Relaxed surfaces of NiZn3 (I4/mmm)

Miller indices refer to the conventional cell with roughly a = 3.6 Å, c = 7.8 Å. A slab's termination, or an adsorbate's site, needn't be the most stable one. Unless it was free, the lattice is the bulk crystal's, which may come from another functional.

A (112) slab (7 Ni and 21 Zn atoms), relaxed in r2SCAN:
28
Lattice="4.6317 0 0 0 5.1 0 0 0 26.7525" pbc="T T F"
Zn 2.367 1.246 6.879
Zn 0.041 2.55 6.907
Zn 2.367 3.854 6.879
Ni 0.028 0 7.163
Zn 0.957 1.29 9.112
Ni 3.272 2.55 9.13
Zn 0.957 3.81 9.112
Zn 3.238 0 9.151
Zn 1.845 2.55 11.246
Ni 1.84 0 11.254
Zn 4.162 1.274 11.251
Zn 4.162 3.826 11.251
Zn 0.42 0 13.376
Zn 2.736 1.275 13.376
Ni 0.42 2.55 13.376
Zn 2.736 3.825 13.376
Ni 3.631 0 15.498
Zn 1.31 1.274 15.502
Zn 3.627 2.55 15.506
Zn 1.31 3.826 15.502
Zn 2.234 0 17.602
Zn 4.515 1.29 17.641
Ni 2.199 2.55 17.622
Zn 4.515 3.81 17.641
Ni 0.812 0 19.589
Zn 0.799 2.55 19.845
Zn 3.105 1.246 19.873
Zn 3.105 3.854 19.873

A (110) slab (12 Ni and 36 Zn atoms), relaxed in r2SCAN:
48
Lattice="5.1 0 0 0 7.7331 0 0 0 29.2801" pbc="T T F"
Zn 2.55 0 7.162
Ni 0 0 7.366
Zn 1.234 1.998 8.142
Zn 3.867 1.998 8.142
Zn 1.234 5.735 8.142
Zn 3.867 5.735 8.142
Zn 2.55 3.867 9.406
Ni 0 3.867 9.457
Zn 0 0 9.714
Ni 2.55 0 9.653
Zn 1.286 1.981 10.777
Zn 3.814 1.981 10.777
Zn 1.286 5.752 10.777
Zn 3.814 5.752 10.777
Ni 0 0 12.147
Zn 2.55 0 12.112
Zn 0 3.867 12.072
Ni 2.55 3.867 12.092
Zn 1.274 1.935 13.357
Zn 3.826 1.935 13.357
Zn 1.274 5.798 13.357
Zn 3.826 5.798 13.357
Ni 2.55 0 14.648
Ni 0 3.867 14.632
Zn 2.55 3.867 14.626
Zn 0 0 14.654
Zn 1.276 1.931 15.923
Zn 3.824 1.931 15.923
Zn 1.276 5.802 15.923
Zn 3.824 5.802 15.923
Ni 2.55 3.867 17.133
Ni 0 0 17.188
Zn 2.55 0 17.209
Zn 0 3.867 17.168
Zn 1.264 1.885 18.503
Zn 3.836 1.885 18.503
Zn 1.264 5.848 18.503
Zn 3.836 5.848 18.503
Ni 0 3.867 19.627
Zn 2.55 3.867 19.566
Ni 2.55 0 19.823
Zn 0 0 19.874
Zn 1.317 1.869 21.138
Zn 3.784 1.869 21.138
Zn 1.317 5.864 21.138
Zn 3.784 5.864 21.138
Ni 2.55 3.867 21.914
Zn 0 3.867 22.119

A (111) slab (18 Ni and 54 Zn atoms), relaxed in r2SCAN:
72
Lattice="5.1 0 0 0 16.2854 0 0 0 24.8779" pbc="T T F"
Zn 1.287 2.147 7.108
Zn 3.813 2.147 7.108
Zn 2.55 16.216 7.56
Zn 0 7.967 7.669
Ni 0 0.08 7.816
Ni 2.55 7.931 7.872
Zn 1.237 14.089 8.043
Zn 3.863 14.089 8.043
Zn 1.314 5.8 8.051
Zn 3.786 5.8 8.051
Zn 2.55 11.926 8.636
Zn 0 3.697 8.786
Ni 2.55 3.672 8.799
Ni 0 11.972 8.888
Zn 1.277 9.702 9.108
Zn 3.823 9.702 9.108
Zn 1.283 1.476 9.545
Zn 3.817 1.476 9.545
Ni 0 7.31 10.078
Zn 2.55 7.325 10.112
Zn 0 15.508 10.085
Ni 2.55 15.579 10.095
Zn 1.269 5.097 10.623
Zn 3.831 5.097 10.623
Zn 1.292 13.312 10.566
Zn 3.808 13.312 10.566
Zn 0 10.981 11.116
Ni 2.55 11.051 11.114
Ni 0 2.893 11.314
Zn 2.55 2.909 11.318
Zn 1.272 8.811 11.74
Zn 3.828 8.811 11.74
Zn 1.268 0.668 11.939
Zn 3.832 0.668 11.939
Zn 0 6.546 12.439
Ni 2.55 6.546 12.439
Ni 0 14.688 12.439
Zn 2.55 14.688 12.439
Zn 1.268 12.423 12.939
Zn 3.832 12.423 12.939
Zn 1.272 4.28 13.138
Zn 3.828 4.28 13.138
Ni 0 10.198 13.564
Zn 2.55 10.182 13.56
Ni 2.55 2.04 13.764
Zn 0 2.11 13.762
Zn 1.269 7.994 14.254
Zn 3.831 7.994 14.254
Zn 1.292 16.065 14.312
Zn 3.808 16.065 14.312
Ni 0 5.781 14.8
Zn 2.55 5.766 14.766
Ni 2.55 13.797 14.782
Zn 0 13.868 14.793
Zn 1.283 11.615 15.333
Zn 3.817 11.615 15.333
Zn 1.277 3.389 15.769
Zn 3.823 3.389 15.769
Ni 0 1.119 15.99
Zn 0 9.394 16.092
Ni 2.55 9.419 16.079
Zn 2.55 1.166 16.242
Zn 1.314 7.291 16.827
Zn 3.786 7.291 16.827
Zn 1.237 15.288 16.835
Zn 3.863 15.288 16.835
Ni 2.55 5.16 17.006
Ni 0 13.011 17.062
Zn 0 5.124 17.209
Zn 2.55 13.161 17.318
Zn 1.287 10.944 17.77
Zn 3.813 10.944 17.77

A (213) slab (16 Ni and 48 Zn atoms), relaxed in r2SCAN:
64
Lattice="4.6317 0 0 -1.8239 15.8814 0 0 0 24.9178" pbc="T T F"
Zn 1.241 15.547 7.199
Zn 0.825 0.788 7.354
Zn 2.567 8.591 7.476
Ni 3.192 1.969 7.894
Zn 0.92 3.187 7.894
Zn 2.331 11.057 7.892
Ni -0.004 9.931 7.952
Zn 3.239 4.451 8.211
Zn 0.024 12.36 8.195
Zn 0.94 5.646 8.503
Zn 2.365 13.564 8.529
Ni 3.184 6.827 9.085
Ni -0.038 14.703 9.066
Zn 0.849 7.996 9.25
Zn 4.173 0.08 9.455
Zn 1.824 1.3 9.803
Zn 3.233 9.273 9.86
Zn 4.168 2.578 10.078
Zn 0.95 10.492 10.113
Ni 1.854 3.74 10.407
Ni 3.253 11.738 10.399
Zn -0.467 5.014 10.664
Zn 0.942 12.941 10.671
Zn 1.81 6.203 11.043
Zn -1.407 14.154 11.088
Zn -0.48 7.452 11.44
Zn 0.912 15.379 11.446
Ni 0.424 0.75 11.816
Ni 1.808 8.62 11.785
Zn 2.734 1.96 12.156
Zn -0.484 9.899 12.183
Zn 0.41 3.226 12.454
Zn 1.834 11.118 12.464
Zn 2.727 4.444 12.735
Zn -0.491 12.383 12.762
Ni 0.436 5.723 13.133
Ni 1.82 13.593 13.101
Zn 2.724 6.892 13.478
Zn -0.492 14.846 13.472
Zn 3.651 0.19 13.83
Zn 0.434 8.141 13.875
Zn 1.302 1.402 14.247
Zn 2.711 9.329 14.253
Ni 3.622 2.605 14.519
Ni 0.39 10.603 14.511
Zn 1.294 3.852 14.805
Zn 2.708 11.765 14.84
Zn 3.642 5.07 15.058
Zn 0.42 13.044 15.114
Zn 2.703 14.263 15.463
Zn 1.395 6.347 15.668
Ni 3.692 7.516 15.833
Ni 0.458 15.522 15.851
Zn 4.511 0.78 16.389
Zn 1.304 8.698 16.415
Zn 2.22 1.983 16.723
Zn -0.995 9.892 16.707
Zn -0.087 3.286 17.026
Ni 2.248 4.413 16.966
Zn 1.324 11.157 17.024
Ni -0.948 12.375 17.024
Zn -0.324 5.752 17.441
Zn 1.419 13.555 17.564
Zn -0.821 14.678 17.719

A (112) slab (4 Ni and 12 Zn atoms), relaxed in RPBE:
16
Lattice="4.7606 0 0 0 5.2392 0 0 0 20.542" pbc="T T F"
Zn 2.412 1.277 6.834
Zn 2.412 3.962 6.834
Zn 0.02 2.62 6.852
Ni 4.741 0 7.179
Zn 3.292 0 9.224
Zn 0.95 1.328 9.15
Ni 3.351 2.62 9.178
Zn 0.95 3.911 9.15
Zn 1.905 2.62 11.318
Ni 1.846 0 11.364
Zn 4.247 1.292 11.392
Zn 4.247 3.947 11.392
Ni 0.456 2.62 13.363
Zn 0.416 0 13.69
Zn 2.785 1.342 13.708
Zn 2.785 3.897 13.708

A (112) slab with CO added as an adsorbate (1 C, 8 Ni, 1 O and 24 Zn atoms), relaxed in RPBE with the first 16 atoms held:
34
Lattice="4.7606 5.2392 0 -4.7606 5.2392 0 0 0 20.542" pbc="T T F"
Zn 0.02 2.62 5.602
Zn -2.349 3.962 5.584
Zn 2.412 3.962 5.584
Zn -2.349 6.516 5.584
Zn 2.412 6.516 5.584
Zn 0.02 7.859 5.602
Ni -0.019 5.239 5.929
Ni 4.741 5.239 5.929
Zn 0.95 1.328 7.9
Ni -1.41 2.62 7.928
Zn 0.95 3.911 7.9
Zn 0.95 6.567 7.9
Ni -1.41 7.859 7.928
Zn 0.95 9.151 7.9
Zn -1.469 5.239 7.974
Zn 3.292 5.239 7.974
Zn 1.925 7.859 10.045
Zn 1.881 2.62 10.098
Ni -2.919 5.24 10.104
Ni 1.842 5.238 10.104
Zn -0.509 6.533 10.089
Zn -0.509 9.185 10.089
Zn -0.496 1.304 10.17
Zn -0.496 3.935 10.17
Ni 0.447 7.859 12.078
Ni 0.516 2.62 12.324
Zn -2.033 3.899 12.416
Zn 2.862 3.921 12.369
Zn -4.347 5.2 12.392
Zn 0.414 5.278 12.392
Zn -1.899 6.558 12.369
Zn 2.727 6.579 12.416
C 0.532 2.62 14.096
O 0.539 2.62 15.258
